Relaxed structures from a DFT study of acetylacetone (enol) adsorbed on Si(100)-(2×1), with one H on each dimer atom

They can include metastable forms and reference structures, such as a clean host or a free molecule. Learned potentials proposed many of the starting structures, and made any amorphous part.

A slab (C5H32O2Si56), relaxed in r2SCAN+rVV10 with the first 32 atoms held:
95
Lattice="10.8715 0 0 0 10.8715 0 0 0 31" pbc="T T F"
H 0.806 0.806 5.006
H 6.239 0.804 5
H 1.912 1.912 5.006
H 7.35 1.914 5
H 3.524 3.524 5.006
H 8.957 3.522 5
H 4.63 4.63 5.006
H 10.068 4.632 5
H 0.804 6.239 5
H 6.242 6.242 5.006
H 7.348 7.348 5.006
H 1.914 7.35 5
H 3.522 8.957 5
H 8.959 8.959 5.006
H 4.632 10.068 5
H 10.066 10.066 5.006
Si 0 0 5.928
Si 5.436 0 5.928
Si 2.718 2.718 5.928
Si 8.154 2.718 5.928
Si 0 5.436 5.928
Si 5.436 5.436 5.928
Si 2.718 8.154 5.928
Si 8.154 8.154 5.928
Si 4.077 1.359 7.287
Si 9.513 1.359 7.287
Si 1.359 4.077 7.287
Si 6.795 4.077 7.287
Si 4.077 6.795 7.287
Si 9.513 6.795 7.287
Si 1.359 9.513 7.287
Si 6.795 9.513 7.287
Si 8.132 0.022 8.642
Si 5.457 2.697 8.642
Si 10.851 2.743 8.643
Si 8.179 5.415 8.643
Si 2.694 5.46 8.646
Si 0.025 8.13 8.646
Si 5.411 8.175 8.643
Si 2.739 10.846 8.643
Si 1.359 1.359 9.917
Si 4.078 4.079 9.92
Si 6.795 6.795 9.917
Si 9.515 9.514 9.919
Si 6.794 1.358 10.077
Si 9.528 4.093 10.082
Si 1.362 6.797 10.092
Si 4.06 9.495 10.083
Si 2.716 2.72 11.232
Si 5.433 5.443 11.236
Si 8.156 8.152 11.232
Si 0.007 10.869 11.236
Si 8.165 2.729 11.456
Si 0.012 5.448 11.507
Si 2.709 8.144 11.515
Si 5.423 10.858 11.458
Si 9.587 1.304 12.699
Si 4 1.413 12.702
Si 1.454 4.004 12.745
Si 6.74 4.152 12.7
Si 9.44 6.89 12.745
Si 6.85 9.436 12.701
Si 4.151 6.704 12.755
Si 1.268 9.587 12.755
Si 2.205 0.514 13.94
Si 0.504 2.215 13.935
Si 4.98 3.173 13.904
Si 7.65 5.94 13.936
Si 5.95 7.642 13.94
Si 8.609 10.416 13.904
Si 3.293 4.862 13.952
Si 10.299 8.729 13.953
H 1.118 6.561 15.098
H 2.579 0.173 15.345
H 0.121 2.573 15.335
H 5.362 2.792 15.299
H 8.009 5.557 15.335
O 2.233 7.657 15.272
H 5.608 8.021 15.343
H 8.227 10.797 15.299
H 3.011 5.125 15.391
H 10.567 8.448 15.39
O 0.448 5.89 15.468
C 2.302 7.69 16.523
H 3.708 9.295 16.471
C 0.574 5.988 16.776
C 3.295 8.593 17.19
H 10.746 4.053 17.26
H 9.513 5.298 17.287
C 1.47 6.862 17.34
C 10.553 5.089 17.547
H 4.109 7.988 17.6
H 2.837 9.129 18.023
H 1.55 6.918 18.416
H 10.695 5.206 18.618

A slab (C5H32O2Si56), relaxed in r2SCAN+rVV10 with the first 32 atoms held:
95
Lattice="10.8715 0 0 0 10.8715 0 0 0 31" pbc="T T F"
H 0.806 0.806 5.006
H 6.239 0.804 5
H 1.912 1.912 5.006
H 7.35 1.914 5
H 3.524 3.524 5.006
H 8.957 3.522 5
H 4.63 4.63 5.006
H 10.068 4.632 5
H 0.804 6.239 5
H 6.242 6.242 5.006
H 7.348 7.348 5.006
H 1.914 7.35 5
H 3.522 8.957 5
H 8.959 8.959 5.006
H 4.632 10.068 5
H 10.066 10.066 5.006
Si 0 0 5.928
Si 5.436 0 5.928
Si 2.718 2.718 5.928
Si 8.154 2.718 5.928
Si 0 5.436 5.928
Si 5.436 5.436 5.928
Si 2.718 8.154 5.928
Si 8.154 8.154 5.928
Si 4.077 1.359 7.287
Si 9.513 1.359 7.287
Si 1.359 4.077 7.287
Si 6.795 4.077 7.287
Si 4.077 6.795 7.287
Si 9.513 6.795 7.287
Si 1.359 9.513 7.287
Si 6.795 9.513 7.287
Si 8.133 0.026 8.643
Si 5.462 2.697 8.643
Si 10.847 2.742 8.646
Si 8.178 5.412 8.646
Si 2.693 5.457 8.643
Si 0.021 8.129 8.643
Si 5.415 8.175 8.642
Si 2.74 10.85 8.642
Si 1.357 1.359 9.919
Si 4.078 4.077 9.917
Si 6.794 6.793 9.919
Si 9.513 9.514 9.917
Si 6.812 1.377 10.083
Si 9.511 4.075 10.092
Si 1.344 6.78 10.082
Si 4.078 9.514 10.076
Si 10.865 0.004 11.236
Si 2.717 2.721 11.232
Si 5.44 5.43 11.236
Si 8.156 8.153 11.232
Si 5.45 0.014 11.458
Si 8.164 2.728 11.515
Si 10.861 5.425 11.508
Si 2.707 8.143 11.456
Si 4.023 1.437 12.702
Si 1.433 3.982 12.745
Si 4.133 6.72 12.7
Si 9.418 6.869 12.745
Si 6.872 9.459 12.702
Si 1.285 9.569 12.699
Si 9.605 1.286 12.755
Si 6.722 4.169 12.755
Si 2.264 0.456 13.904
Si 4.923 3.23 13.94
Si 3.223 4.931 13.935
Si 5.892 7.7 13.903
Si 10.368 8.659 13.935
Si 8.666 10.359 13.94
Si 0.574 2.143 13.953
Si 7.579 6.011 13.952
H 9.765 4.325 15.089
H 2.645 0.075 15.299
H 5.267 2.852 15.343
O 8.655 3.227 15.272
H 2.865 5.315 15.335
H 5.511 8.081 15.299
H 10.751 8.301 15.334
H 8.291 10.702 15.345
H 0.308 2.426 15.39
H 7.863 5.748 15.39
O 10.437 4.998 15.453
H 7.153 1.622 16.471
C 8.597 3.193 16.523
C 10.322 4.901 16.762
C 7.623 2.276 17.2
H 0.145 6.839 17.243
C 9.432 4.026 17.333
H 1.385 5.599 17.253
C 0.347 5.803 17.525
H 6.852 2.87 17.699
H 8.123 1.684 17.969
H 9.361 3.971 18.41
H 0.217 5.683 18.597

A slab (C5H32O2Si56), relaxed in r2SCAN+rVV10 with the first 32 atoms held:
95
Lattice="10.8715 0 0 0 10.8715 0 0 0 31" pbc="T T F"
H 0.806 0.806 5.006
H 6.239 0.804 5
H 1.912 1.912 5.006
H 7.35 1.914 5
H 3.524 3.524 5.006
H 8.957 3.522 5
H 4.63 4.63 5.006
H 10.068 4.632 5
H 0.804 6.239 5
H 6.242 6.242 5.006
H 7.348 7.348 5.006
H 1.914 7.35 5
H 3.522 8.957 5
H 8.959 8.959 5.006
H 4.632 10.068 5
H 10.066 10.066 5.006
Si 0 0 5.928
Si 5.436 0 5.928
Si 2.718 2.718 5.928
Si 8.154 2.718 5.928
Si 0 5.436 5.928
Si 5.436 5.436 5.928
Si 2.718 8.154 5.928
Si 8.154 8.154 5.928
Si 4.077 1.359 7.287
Si 9.513 1.359 7.287
Si 1.359 4.077 7.287
Si 6.795 4.077 7.287
Si 4.077 6.795 7.287
Si 9.513 6.795 7.287
Si 1.359 9.513 7.287
Si 6.795 9.513 7.287
Si 8.131 0.024 8.645
Si 5.461 2.694 8.642
Si 10.847 2.742 8.644
Si 8.176 5.412 8.643
Si 2.695 5.46 8.643
Si 0.023 8.133 8.643
Si 5.412 8.177 8.644
Si 2.74 10.849 8.643
Si 1.356 1.358 9.917
Si 4.081 4.077 9.914
Si 6.795 6.795 9.918
Si 9.513 9.514 9.919
Si 6.795 1.36 10.086
Si 9.509 4.076 10.085
Si 1.359 6.798 10.082
Si 4.077 9.514 10.084
Si 10.869 0.002 11.239
Si 2.72 2.718 11.222
Si 5.436 5.435 11.235
Si 8.153 8.155 11.233
Si 5.437 0.001 11.486
Si 8.153 2.717 11.492
Si 10.868 5.439 11.479
Si 2.716 8.158 11.484
Si 9.588 1.282 12.737
Si 3.995 1.435 12.72
Si 1.434 4 12.706
Si 6.715 4.152 12.734
Si 4.152 6.723 12.722
Si 9.437 6.873 12.724
Si 6.875 9.439 12.726
Si 1.281 9.591 12.73
Si 2.209 0.511 13.947
Si 0.515 2.219 13.936
Si 4.911 3.228 13.94
Si 3.214 4.933 13.929
Si 7.645 5.949 13.942
Si 5.941 7.651 13.942
Si 10.364 8.66 13.949
Si 8.661 10.362 13.957
H 2.591 0.139 15.342
H 0.161 2.64 15.316
H 5.257 2.851 15.341
H 2.831 5.312 15.323
H 8.026 5.581 15.339
H 5.564 8.025 15.338
H 10.744 8.274 15.341
H 8.279 10.724 15.351
H 7.866 2.632 15.665
C 7.82 2.633 16.76
H 7.266 1.747 17.065
H 7.298 3.538 17.066
C 9.222 2.576 17.285
O 9.783 1.459 17.405
H 9.41 4.742 17.484
C 9.91 3.79 17.584
H 2.059 4.961 17.642
H 0.284 1.892 17.846
C 0.357 3.747 17.974
O 0.99 2.602 18.092
H 0.609 5.865 18.14
C 1.174 4.947 18.283
H 1.529 4.894 19.314

A slab (C5H32O2Si56), relaxed in r2SCAN+rVV10 with the first 32 atoms held:
95
Lattice="10.8715 0 0 0 10.8715 0 0 0 31" pbc="T T F"
H 0.806 0.806 5.006
H 6.239 0.804 5
H 1.912 1.912 5.006
H 7.35 1.914 5
H 3.524 3.524 5.006
H 8.957 3.522 5
H 4.63 4.63 5.006
H 10.068 4.632 5
H 0.804 6.239 5
H 6.242 6.242 5.006
H 7.348 7.348 5.006
H 1.914 7.35 5
H 3.522 8.957 5
H 8.959 8.959 5.006
H 4.632 10.068 5
H 10.066 10.066 5.006
Si 0 0 5.928
Si 5.436 0 5.928
Si 2.718 2.718 5.928
Si 8.154 2.718 5.928
Si 0 5.436 5.928
Si 5.436 5.436 5.928
Si 2.718 8.154 5.928
Si 8.154 8.154 5.928
Si 4.077 1.359 7.287
Si 9.513 1.359 7.287
Si 1.359 4.077 7.287
Si 6.795 4.077 7.287
Si 4.077 6.795 7.287
Si 9.513 6.795 7.287
Si 1.359 9.513 7.287
Si 6.795 9.513 7.287
Si 8.131 0.024 8.644
Si 5.46 2.696 8.643
Si 10.848 2.741 8.644
Si 8.176 5.412 8.644
Si 2.696 5.459 8.644
Si 0.025 8.13 8.643
Si 5.413 8.177 8.644
Si 2.742 10.847 8.643
Si 1.359 1.356 9.916
Si 4.079 4.077 9.919
Si 6.794 6.794 9.919
Si 9.516 9.513 9.915
Si 6.795 1.361 10.085
Si 9.511 4.076 10.085
Si 1.36 6.795 10.085
Si 4.077 9.512 10.085
Si 0 0 11.235
Si 2.719 2.714 11.228
Si 5.435 5.437 11.239
Si 8.159 8.154 11.227
Si 5.438 0 11.483
Si 8.153 2.719 11.489
Si 10.87 5.436 11.483
Si 2.718 8.154 11.488
Si 9.588 1.28 12.728
Si 4 1.434 12.725
Si 1.434 3.996 12.715
Si 6.719 4.157 12.732
Si 4.155 6.723 12.732
Si 9.436 6.872 12.724
Si 6.876 9.435 12.715
Si 1.282 9.588 12.729
Si 2.212 0.507 13.947
Si 0.508 2.211 13.943
Si 4.924 3.226 13.943
Si 3.219 4.926 13.934
Si 7.647 5.95 13.948
Si 5.948 7.655 13.943
Si 10.362 8.66 13.947
Si 8.658 10.362 13.947
H 2.592 0.13 15.342
H 0.134 2.595 15.337
H 5.29 2.843 15.34
H 2.814 5.285 15.324
H 8.039 5.576 15.338
H 5.585 8.074 15.322
H 10.739 8.279 15.341
H 8.275 10.739 15.339
H 2.583 8.13 16.265
H 6.487 4.139 17.135
H 2.143 6.719 17.247
C 2.692 7.657 17.247
H 4.167 5.323 17.461
C 4.135 7.453 17.529
C 4.749 6.224 17.588
O 4.822 8.561 17.701
C 6.156 6.146 17.831
H 5.79 8.242 17.846
C 6.801 4.796 17.948
H 7.884 4.897 17.952
O 6.853 7.178 17.967
H 2.261 8.342 17.979
H 6.483 4.324 18.882

A slab (C5H32O2Si56), relaxed in r2SCAN+rVV10 with the first 32 atoms held:
95
Lattice="10.8715 0 0 0 10.8715 0 0 0 31" pbc="T T F"
H 0.806 0.806 5.006
H 6.239 0.804 5
H 1.912 1.912 5.006
H 7.35 1.914 5
H 3.524 3.524 5.006
H 8.957 3.522 5
H 4.63 4.63 5.006
H 10.068 4.632 5
H 0.804 6.239 5
H 6.242 6.242 5.006
H 7.348 7.348 5.006
H 1.914 7.35 5
H 3.522 8.957 5
H 8.959 8.959 5.006
H 4.632 10.068 5
H 10.066 10.066 5.006
Si 0 0 5.928
Si 5.436 0 5.928
Si 2.718 2.718 5.928
Si 8.154 2.718 5.928
Si 0 5.436 5.928
Si 5.436 5.436 5.928
Si 2.718 8.154 5.928
Si 8.154 8.154 5.928
Si 4.077 1.359 7.287
Si 9.513 1.359 7.287
Si 1.359 4.077 7.287
Si 6.795 4.077 7.287
Si 4.077 6.795 7.287
Si 9.513 6.795 7.287
Si 1.359 9.513 7.287
Si 6.795 9.513 7.287
Si 8.132 0.023 8.643
Si 5.459 2.696 8.643
Si 10.849 2.742 8.644
Si 8.174 5.415 8.642
Si 2.696 5.459 8.645
Si 0.026 8.129 8.643
Si 5.411 8.177 8.644
Si 2.74 10.85 8.643
Si 1.361 1.36 9.92
Si 4.079 4.078 9.92
Si 6.789 6.792 9.92
Si 9.516 9.512 9.915
Si 6.795 1.359 10.082
Si 9.512 4.082 10.079
Si 1.362 6.796 10.086
Si 4.07 9.511 10.082
Si 2.723 2.718 11.237
Si 5.43 5.436 11.245
Si 8.156 8.152 11.226
Si 0.003 10.869 11.234
Si 8.157 2.723 11.477
Si 0 5.438 11.483
Si 2.718 8.152 11.493
Si 5.432 10.867 11.476
Si 9.59 1.289 12.714
Si 4.005 1.428 12.726
Si 1.434 4.004 12.725
Si 6.727 4.152 12.726
Si 4.149 6.722 12.745
Si 9.435 6.872 12.725
Si 6.866 9.432 12.708
Si 1.281 9.587 12.737
Si 2.212 0.508 13.947
Si 0.508 2.208 13.939
Si 4.953 3.202 13.947
Si 3.249 4.898 13.948
Si 7.651 5.943 13.947
Si 5.953 7.648 13.943
Si 10.333 8.685 13.935
Si 8.638 10.383 13.924
H 1.385 6.542 14.83
H 2.587 0.14 15.346
H 0.122 2.569 15.335
H 5.319 2.835 15.348
H 8.033 5.566 15.341
H 5.61 8.049 15.333
H 10.66 8.339 15.348
H 8.262 10.755 15.321
O 2.849 5.238 15.527
C 1.862 6.28 15.79
H 0.324 4.828 16.231
H 2.002 8.442 16.201
C 2.518 7.502 16.354
C 0.805 5.687 16.704
H 3.999 5.679 16.861
H 0.045 6.436 16.93
C 3.623 7.511 17.117
O 4.362 6.408 17.396
H 5.22 8.881 17.457
H 3.599 9.611 17.515
H 1.264 5.369 17.642
C 4.183 8.728 17.765
H 4.188 8.598 18.85
